Relaxed surfaces of Mo2SeTe3 (P21/m)

Miller indices refer to the conventional cell with roughly a = 6.0 Å, b = 3.5 Å, c = 14.1 Å, beta = 90.0°. A slab's termination, or an adsorbate's site, needn't be the most stable one. Unless it was free, the lattice is the bulk crystal's, which may come from another functional.

A (010) slab (24 Mo, 12 Se and 36 Te atoms), relaxed in r2SCAN+rVV10 with the first 24 atoms held:
72
Lattice="12.0504 0 0 0.192 14.0395 0 0 0 23.281" pbc="T T F"
Te 5.518 1.799 10.77
Te 11.543 1.799 10.77
Mo 3.475 3.587 10.77
Mo 9.5 3.587 10.77
Te 5.51 5.4 10.77
Te 11.535 5.4 10.77
Se 3.702 8.854 10.77
Se 9.727 8.854 10.77
Mo 5.679 10.443 10.77
Mo 11.705 10.443 10.77
Te 3.706 12.303 10.77
Te 9.731 12.303 10.77
Te 2.512 1.737 12.511
Te 8.537 1.737 12.511
Mo 0.538 3.597 12.511
Mo 6.563 3.597 12.511
Se 2.516 5.185 12.511
Se 8.541 5.185 12.511
Te 0.708 8.639 12.511
Te 6.733 8.639 12.511
Mo 2.742 10.452 12.511
Mo 8.767 10.452 12.511
Te 0.699 12.24 12.511
Te 6.724 12.24 12.511
Te 7.003 4.071 6.547
Te 5.41 1.243 6.646
Te 3.891 13.067 6.591
Te 10.288 13.346 6.64
Te 11.452 2.336 6.904
Se 3.21 9.488 7.03
Te 11.57 5.21 7.122
Se 9.395 9.401 7.104
Mo 9.28 3.8 7.763
Mo 10.609 11.241 8.055
Mo 4.601 11.119 8.203
Mo 4.743 3.162 8.373
Te 0.229 8.93 8.593
Te 6.334 8.941 8.584
Se 2.797 4.963 8.743
Te 8.61 1.591 9.006
Te 2.511 1.661 8.991
Mo 0.601 3.616 9.102
Te 0.79 12.399 9.071
Te 6.826 12.423 9.076
Mo 2.475 10.307 9.166
Mo 8.581 10.325 9.222
Mo 6.962 3.683 9.318
Se 8.646 5.575 9.335
Se 3.597 8.464 13.947
Mo 5.28 10.356 13.963
Mo 3.661 3.714 14.059
Mo 9.767 3.732 14.115
Te 5.417 1.616 14.205
Te 11.452 1.64 14.21
Mo 11.641 10.424 14.179
Te 3.633 12.448 14.275
Te 9.731 12.378 14.29
Se 9.446 9.076 14.538
Te 5.909 5.099 14.697
Te 12.013 5.109 14.688
Mo 7.5 10.878 14.908
Mo 7.642 2.921 15.078
Mo 1.634 2.799 15.226
Mo 2.962 10.239 15.518
Se 2.847 4.639 16.177
Te 0.673 8.829 16.159
Se 9.032 4.552 16.251
Te 0.791 11.703 16.377
Te 1.955 0.694 16.641
Te 6.832 12.797 16.635
Te 8.352 0.973 16.69
Te 5.24 9.969 16.734

A (010) slab with H added as an adsorbate (1 H, 24 Mo, 12 Se and 36 Te atoms, net moment 1 μB), relaxed in r2SCAN+rVV10 with the first 48 atoms held:
73
Lattice="12.0504 0 0 0.192 14.0395 0 0 0 23.281" pbc="T T F"
Te 7.003 4.071 5.297
Te 3.891 13.067 5.341
Te 5.41 1.243 5.396
Te 10.288 13.346 5.39
Te 11.452 2.336 5.654
Se 3.21 9.488 5.78
Te 11.57 5.21 5.872
Se 9.395 9.401 5.854
Mo 9.28 3.8 6.513
Mo 10.609 11.241 6.805
Mo 4.601 11.119 6.953
Mo 4.743 3.162 7.123
Te 0.229 8.93 7.343
Te 6.334 8.941 7.334
Se 2.797 4.963 7.493
Te 2.511 1.661 7.741
Te 8.61 1.591 7.756
Te 0.79 12.399 7.821
Te 6.826 12.423 7.826
Mo 0.601 3.616 7.852
Mo 2.475 10.307 7.916
Mo 8.581 10.325 7.972
Mo 6.962 3.683 8.068
Se 8.646 5.575 8.085
Te 5.518 1.799 9.52
Te 11.543 1.799 9.52
Mo 3.475 3.587 9.52
Mo 9.5 3.587 9.52
Te 5.51 5.4 9.52
Te 11.535 5.4 9.52
Se 3.702 8.854 9.52
Se 9.727 8.854 9.52
Mo 5.679 10.443 9.52
Mo 11.705 10.443 9.52
Te 3.706 12.303 9.52
Te 9.731 12.303 9.52
Te 2.512 1.737 11.261
Te 8.537 1.737 11.261
Mo 0.538 3.597 11.261
Mo 6.563 3.597 11.261
Se 2.516 5.185 11.261
Se 8.541 5.185 11.261
Te 0.708 8.639 11.261
Te 6.733 8.639 11.261
Mo 2.742 10.452 11.261
Mo 8.767 10.452 11.261
Te 0.699 12.24 11.261
Te 6.724 12.24 11.261
Mo 3.608 3.703 12.824
Se 3.575 8.501 12.754
Mo 5.235 10.373 12.752
Mo 9.659 3.719 12.856
Mo 11.653 10.415 12.929
Te 5.399 1.622 12.954
Te 11.422 1.658 12.959
Te 9.725 12.371 13.024
Te 3.559 12.399 13.126
Se 9.467 9.024 13.265
Te 11.951 5.044 13.478
Te 5.882 5.064 13.452
Mo 7.572 10.772 13.62
Mo 7.601 2.849 13.943
Mo 1.586 2.78 14.025
Mo 3.026 10.175 14.474
Se 2.829 4.639 14.933
Te 0.628 8.796 14.941
Se 8.919 4.58 15.002
Te 0.687 11.519 15.256
Te 5.454 9.758 15.446
Te 6.882 12.655 15.4
Te 1.907 0.797 15.547
Te 8.355 0.873 15.5
H 2.904 9.94 16.15

A (010) slab with H added as an adsorbate (1 H, 24 Mo, 12 Se and 36 Te atoms, net moment 1 μB), relaxed in r2SCAN+rVV10 with the first 48 atoms held:
73
Lattice="12.0504 0 0 0.192 14.0395 0 0 0 23.281" pbc="T T F"
Te 7.003 4.071 5.297
Te 3.891 13.067 5.341
Te 5.41 1.243 5.396
Te 10.288 13.346 5.39
Te 11.452 2.336 5.654
Se 3.21 9.488 5.78
Te 11.57 5.21 5.872
Se 9.395 9.401 5.854
Mo 9.28 3.8 6.513
Mo 10.609 11.241 6.805
Mo 4.601 11.119 6.953
Mo 4.743 3.162 7.123
Te 0.229 8.93 7.343
Te 6.334 8.941 7.334
Se 2.797 4.963 7.493
Te 2.511 1.661 7.741
Te 8.61 1.591 7.756
Te 0.79 12.399 7.821
Te 6.826 12.423 7.826
Mo 0.601 3.616 7.852
Mo 2.475 10.307 7.916
Mo 8.581 10.325 7.972
Mo 6.962 3.683 8.068
Se 8.646 5.575 8.085
Te 5.518 1.799 9.52
Te 11.543 1.799 9.52
Mo 3.475 3.587 9.52
Mo 9.5 3.587 9.52
Te 5.51 5.4 9.52
Te 11.535 5.4 9.52
Se 3.702 8.854 9.52
Se 9.727 8.854 9.52
Mo 5.679 10.443 9.52
Mo 11.705 10.443 9.52
Te 3.706 12.303 9.52
Te 9.731 12.303 9.52
Te 2.512 1.737 11.261
Te 8.537 1.737 11.261
Mo 0.538 3.597 11.261
Mo 6.563 3.597 11.261
Se 2.516 5.185 11.261
Se 8.541 5.185 11.261
Te 0.708 8.639 11.261
Te 6.733 8.639 11.261
Mo 2.742 10.452 11.261
Mo 8.767 10.452 11.261
Te 0.699 12.24 11.261
Te 6.724 12.24 11.261
Mo 3.611 3.699 12.821
Se 3.62 8.498 12.783
Mo 5.322 10.349 12.818
Mo 9.652 3.729 12.86
Te 5.421 1.635 12.979
Te 11.417 1.665 12.955
Mo 11.641 10.431 12.954
Te 3.614 12.44 13.01
Te 9.727 12.413 12.991
Se 9.419 9.121 13.328
Te 5.866 5.105 13.421
Te 11.954 5.047 13.479
H 6.537 9.333 13.695
Mo 7.562 10.909 13.764
Mo 1.582 2.783 14.021
Mo 7.6 2.918 13.959
Mo 2.872 10.274 14.297
Se 2.828 4.637 14.932
Se 8.92 4.676 14.982
Te 0.612 8.849 15.002
Te 0.659 11.618 15.266
Te 1.894 0.782 15.527
Te 8.493 1.033 15.558
Te 7.118 12.758 15.626
Te 5.027 10.313 15.697

A (010) slab with H added as an adsorbate (1 H, 24 Mo, 12 Se and 36 Te atoms, net moment 1 μB), relaxed in r2SCAN+rVV10 with the first 48 atoms held:
73
Lattice="12.0504 0 0 0.192 14.0395 0 0 0 23.281" pbc="T T F"
Te 7.003 4.071 5.297
Te 3.891 13.067 5.341
Te 5.41 1.243 5.396
Te 10.288 13.346 5.39
Te 11.452 2.336 5.654
Se 3.21 9.488 5.78
Te 11.57 5.21 5.872
Se 9.395 9.401 5.854
Mo 9.28 3.8 6.513
Mo 10.609 11.241 6.805
Mo 4.601 11.119 6.953
Mo 4.743 3.162 7.123
Te 0.229 8.93 7.343
Te 6.334 8.941 7.334
Se 2.797 4.963 7.493
Te 2.511 1.661 7.741
Te 8.61 1.591 7.756
Te 0.79 12.399 7.821
Te 6.826 12.423 7.826
Mo 0.601 3.616 7.852
Mo 2.475 10.307 7.916
Mo 8.581 10.325 7.972
Mo 6.962 3.683 8.068
Se 8.646 5.575 8.085
Te 5.518 1.799 9.52
Te 11.543 1.799 9.52
Mo 3.475 3.587 9.52
Mo 9.5 3.587 9.52
Te 5.51 5.4 9.52
Te 11.535 5.4 9.52
Se 3.702 8.854 9.52
Se 9.727 8.854 9.52
Mo 5.679 10.443 9.52
Mo 11.705 10.443 9.52
Te 3.706 12.303 9.52
Te 9.731 12.303 9.52
Te 2.512 1.737 11.261
Te 8.537 1.737 11.261
Mo 0.538 3.597 11.261
Mo 6.563 3.597 11.261
Se 2.516 5.185 11.261
Se 8.541 5.185 11.261
Te 0.708 8.639 11.261
Te 6.733 8.639 11.261
Mo 2.742 10.452 11.261
Mo 8.767 10.452 11.261
Te 0.699 12.24 11.261
Te 6.724 12.24 11.261
Se 3.762 8.573 12.713
Mo 3.623 3.704 12.809
Mo 5.624 10.387 12.85
Te 11.393 1.645 12.932
Mo 9.644 3.722 12.866
Te 5.421 1.63 12.965
Mo 11.673 10.417 12.951
Te 3.76 12.379 13.046
Te 9.663 12.299 13.127
Se 9.506 9.011 13.213
Te 5.87 5.096 13.433
Te 11.954 5.021 13.489
Mo 1.579 2.747 13.976
Mo 7.596 2.898 13.969
Mo 7.685 10.694 14.206
Mo 3.012 10.233 14.335
Se 2.82 4.571 14.94
Te 0.723 8.812 14.923
Se 8.926 4.636 15.006
Te 0.813 11.645 15.195
H 7.99 9.461 15.326
Te 1.862 0.687 15.435
Te 8.454 0.969 15.55
Te 5.267 9.936 15.578
Te 6.871 12.864 15.579

A (010) slab with H added as an adsorbate (1 H, 24 Mo, 12 Se and 36 Te atoms, net moment 1 μB), relaxed in r2SCAN+rVV10 with the first 48 atoms held:
73
Lattice="12.0504 0 0 0.192 14.0395 0 0 0 23.281" pbc="T T F"
Te 7.003 4.071 5.297
Te 3.891 13.067 5.341
Te 5.41 1.243 5.396
Te 10.288 13.346 5.39
Te 11.452 2.336 5.654
Se 3.21 9.488 5.78
Te 11.57 5.21 5.872
Se 9.395 9.401 5.854
Mo 9.28 3.8 6.513
Mo 10.609 11.241 6.805
Mo 4.601 11.119 6.953
Mo 4.743 3.162 7.123
Te 0.229 8.93 7.343
Te 6.334 8.941 7.334
Se 2.797 4.963 7.493
Te 2.511 1.661 7.741
Te 8.61 1.591 7.756
Te 0.79 12.399 7.821
Te 6.826 12.423 7.826
Mo 0.601 3.616 7.852
Mo 2.475 10.307 7.916
Mo 8.581 10.325 7.972
Mo 6.962 3.683 8.068
Se 8.646 5.575 8.085
Te 5.518 1.799 9.52
Te 11.543 1.799 9.52
Mo 3.475 3.587 9.52
Mo 9.5 3.587 9.52
Te 5.51 5.4 9.52
Te 11.535 5.4 9.52
Se 3.702 8.854 9.52
Se 9.727 8.854 9.52
Mo 5.679 10.443 9.52
Mo 11.705 10.443 9.52
Te 3.706 12.303 9.52
Te 9.731 12.303 9.52
Te 2.512 1.737 11.261
Te 8.537 1.737 11.261
Mo 0.538 3.597 11.261
Mo 6.563 3.597 11.261
Se 2.516 5.185 11.261
Se 8.541 5.185 11.261
Te 0.708 8.639 11.261
Te 6.733 8.639 11.261
Mo 2.742 10.452 11.261
Mo 8.767 10.452 11.261
Te 0.699 12.24 11.261
Te 6.724 12.24 11.261
Se 3.6 8.457 12.683
Mo 5.261 10.366 12.697
Mo 3.539 3.694 12.884
Mo 9.805 3.721 12.884
Mo 11.628 10.403 12.915
Te 5.378 1.628 12.982
Te 9.721 12.402 13.018
Te 11.56 1.709 13.075
Te 3.598 12.44 13.073
Te 11.952 5.283 13.286
Se 9.388 9.116 13.332
Te 5.858 5.081 13.442
Mo 7.477 10.909 13.667
Mo 7.636 2.944 13.794
Mo 1.596 3.11 14.161
Mo 2.966 10.201 14.278
Se 2.761 5.049 14.892
Te 0.678 8.766 14.918
Se 9.02 4.572 14.978
Te 0.722 11.52 15.199
Te 8.317 0.999 15.428
Te 6.806 12.826 15.401
Te 5.266 9.931 15.455
Te 2.177 1.046 15.754
H 0.644 0.916 16.411

A (010) slab with H added as an adsorbate (1 H, 24 Mo, 12 Se and 36 Te atoms, net moment 0.9 μB), relaxed in r2SCAN+rVV10 with the first 48 atoms held:
73
Lattice="12.0504 0 0 0.192 14.0395 0 0 0 23.281" pbc="T T F"
Te 7.003 4.071 5.297
Te 3.891 13.067 5.341
Te 5.41 1.243 5.396
Te 10.288 13.346 5.39
Te 11.452 2.336 5.654
Se 3.21 9.488 5.78
Te 11.57 5.21 5.872
Se 9.395 9.401 5.854
Mo 9.28 3.8 6.513
Mo 10.609 11.241 6.805
Mo 4.601 11.119 6.953
Mo 4.743 3.162 7.123
Te 0.229 8.93 7.343
Te 6.334 8.941 7.334
Se 2.797 4.963 7.493
Te 2.511 1.661 7.741
Te 8.61 1.591 7.756
Te 0.79 12.399 7.821
Te 6.826 12.423 7.826
Mo 0.601 3.616 7.852
Mo 2.475 10.307 7.916
Mo 8.581 10.325 7.972
Mo 6.962 3.683 8.068
Se 8.646 5.575 8.085
Te 5.518 1.799 9.52
Te 11.543 1.799 9.52
Mo 3.475 3.587 9.52
Mo 9.5 3.587 9.52
Te 5.51 5.4 9.52
Te 11.535 5.4 9.52
Se 3.702 8.854 9.52
Se 9.727 8.854 9.52
Mo 5.679 10.443 9.52
Mo 11.705 10.443 9.52
Te 3.706 12.303 9.52
Te 9.731 12.303 9.52
Te 2.512 1.737 11.261
Te 8.537 1.737 11.261
Mo 0.538 3.597 11.261
Mo 6.563 3.597 11.261
Se 2.516 5.185 11.261
Se 8.541 5.185 11.261
Te 0.708 8.639 11.261
Te 6.733 8.639 11.261
Mo 2.742 10.452 11.261
Mo 8.767 10.452 11.261
Te 0.699 12.24 11.261
Te 6.724 12.24 11.261
Se 3.597 8.469 12.689
Mo 5.26 10.375 12.696
Mo 9.976 3.674 12.799
Te 5.42 1.636 12.919
Te 11.625 5.767 12.85
Mo 11.632 10.411 12.908
Te 11.585 1.569 12.973
Mo 3.439 3.59 12.975
Te 9.711 12.4 13.018
Te 3.602 12.466 13.072
Se 9.394 9.119 13.332
Te 5.784 4.996 13.473
Mo 7.674 2.97 13.736
Mo 7.471 10.906 13.665
Mo 0.627 3.697 14.102
Mo 2.966 10.225 14.273
Se 2.5 5.431 14.682
Te 2.475 1.983 15.002
Se 9.209 4.423 14.96
Te 0.685 8.81 14.954
Te 0.715 11.56 15.167
Te 8.212 1.031 15.438
Te 6.749 12.842 15.36
Te 5.261 9.918 15.453
H 3.113 4.841 15.884

A (010) slab (24 Mo, 12 Se and 36 Te atoms), relaxed in HSE06+D4 with the first 48 atoms held:
72
Lattice="12.0504 0 0 0.192 14.0395 0 0 0 23.281" pbc="T T F"
Te 7.003 4.071 5.297
Te 3.891 13.067 5.341
Te 5.41 1.243 5.396
Te 10.288 13.346 5.39
Te 11.452 2.336 5.654
Se 3.21 9.488 5.78
Te 11.57 5.21 5.872
Se 9.395 9.401 5.854
Mo 9.28 3.8 6.513
Mo 10.609 11.241 6.805
Mo 4.601 11.119 6.953
Mo 4.743 3.162 7.123
Te 0.229 8.93 7.343
Te 6.334 8.941 7.334
Se 2.797 4.963 7.493
Te 2.511 1.661 7.741
Te 8.61 1.591 7.756
Te 0.79 12.399 7.821
Te 6.826 12.423 7.826
Mo 0.601 3.616 7.852
Mo 2.475 10.307 7.916
Mo 8.581 10.325 7.972
Mo 6.962 3.683 8.068
Se 8.646 5.575 8.085
Te 5.518 1.799 9.52
Te 11.543 1.799 9.52
Mo 3.475 3.587 9.52
Mo 9.5 3.587 9.52
Te 5.51 5.4 9.52
Te 11.535 5.4 9.52
Se 3.702 8.854 9.52
Se 9.727 8.854 9.52
Mo 5.679 10.443 9.52
Mo 11.705 10.443 9.52
Te 3.706 12.303 9.52
Te 9.731 12.303 9.52
Te 2.512 1.737 11.261
Te 8.537 1.737 11.261
Mo 0.538 3.597 11.261
Mo 6.563 3.597 11.261
Se 2.516 5.185 11.261
Se 8.541 5.185 11.261
Te 0.708 8.639 11.261
Te 6.733 8.639 11.261
Mo 2.742 10.452 11.261
Mo 8.767 10.452 11.261
Te 0.699 12.24 11.261
Te 6.724 12.24 11.261
Se 3.608 8.493 12.65
Mo 5.292 10.365 12.681
Mo 3.66 3.705 12.776
Mo 9.813 3.705 12.839
Te 5.415 1.622 12.901
Te 11.477 1.624 12.908
Mo 11.672 10.436 12.914
Te 3.656 12.447 12.939
Te 9.754 12.366 12.982
Se 9.476 9.104 13.267
Te 5.895 5.08 13.419
Te 12.048 5.07 13.429
Mo 7.504 10.896 13.612
Mo 7.658 2.952 13.717
Mo 1.654 2.782 13.923
Mo 2.98 10.269 14.2
Te 0.723 8.843 14.842
Se 9.059 4.54 14.92
Se 2.845 4.609 14.884
Te 0.828 11.727 15.052
Te 1.986 0.616 15.211
Te 8.414 0.947 15.231
Te 6.788 12.904 15.182
Te 5.235 10.018 15.419

A (010) slab with H added as an adsorbate (1 H, 24 Mo, 12 Se and 36 Te atoms, net moment 1 μB), relaxed in HSE06+D4 with the first 48 atoms held:
73
Lattice="12.0504 0 0 0.192 14.0395 0 0 0 23.281" pbc="T T F"
Te 7.003 4.071 5.297
Te 3.891 13.067 5.341
Te 5.41 1.243 5.396
Te 10.288 13.346 5.39
Te 11.452 2.336 5.654
Se 3.21 9.488 5.78
Te 11.57 5.21 5.872
Se 9.395 9.401 5.854
Mo 9.28 3.8 6.513
Mo 10.609 11.241 6.805
Mo 4.601 11.119 6.953
Mo 4.743 3.162 7.123
Te 0.229 8.93 7.343
Te 6.334 8.941 7.334
Se 2.797 4.963 7.493
Te 2.511 1.661 7.741
Te 8.61 1.591 7.756
Te 0.79 12.399 7.821
Te 6.826 12.423 7.826
Mo 0.601 3.616 7.852
Mo 2.475 10.307 7.916
Mo 8.581 10.325 7.972
Mo 6.962 3.683 8.068
Se 8.646 5.575 8.085
Te 5.518 1.799 9.52
Te 11.543 1.799 9.52
Mo 3.475 3.587 9.52
Mo 9.5 3.587 9.52
Te 5.51 5.4 9.52
Te 11.535 5.4 9.52
Se 3.702 8.854 9.52
Se 9.727 8.854 9.52
Mo 5.679 10.443 9.52
Mo 11.705 10.443 9.52
Te 3.706 12.303 9.52
Te 9.731 12.303 9.52
Te 2.512 1.737 11.261
Te 8.537 1.737 11.261
Mo 0.538 3.597 11.261
Mo 6.563 3.597 11.261
Se 2.516 5.185 11.261
Se 8.541 5.185 11.261
Te 0.708 8.639 11.261
Te 6.733 8.639 11.261
Mo 2.742 10.452 11.261
Mo 8.767 10.452 11.261
Te 0.699 12.24 11.261
Te 6.724 12.24 11.261
Se 3.628 8.519 12.735
Mo 3.616 3.693 12.786
Mo 9.644 3.712 12.82
Mo 5.32 10.354 12.777
Te 5.408 1.623 12.904
Te 11.411 1.663 12.903
Mo 11.66 10.434 12.922
Te 3.626 12.434 12.948
Te 9.743 12.397 12.945
Se 9.425 9.145 13.308
Te 5.866 5.062 13.41
Te 11.953 4.996 13.472
H 6.539 9.361 13.651
Mo 7.56 10.926 13.702
Mo 7.586 2.886 13.882
Mo 1.588 2.759 13.954
Mo 2.885 10.286 14.239
Se 2.828 4.589 14.885
Se 8.922 4.603 14.929
Te 0.642 8.845 14.926
Te 0.67 11.588 15.214
Te 1.923 0.702 15.335
Te 8.576 0.971 15.377
Te 7.071 12.839 15.459
Te 5.034 10.344 15.617
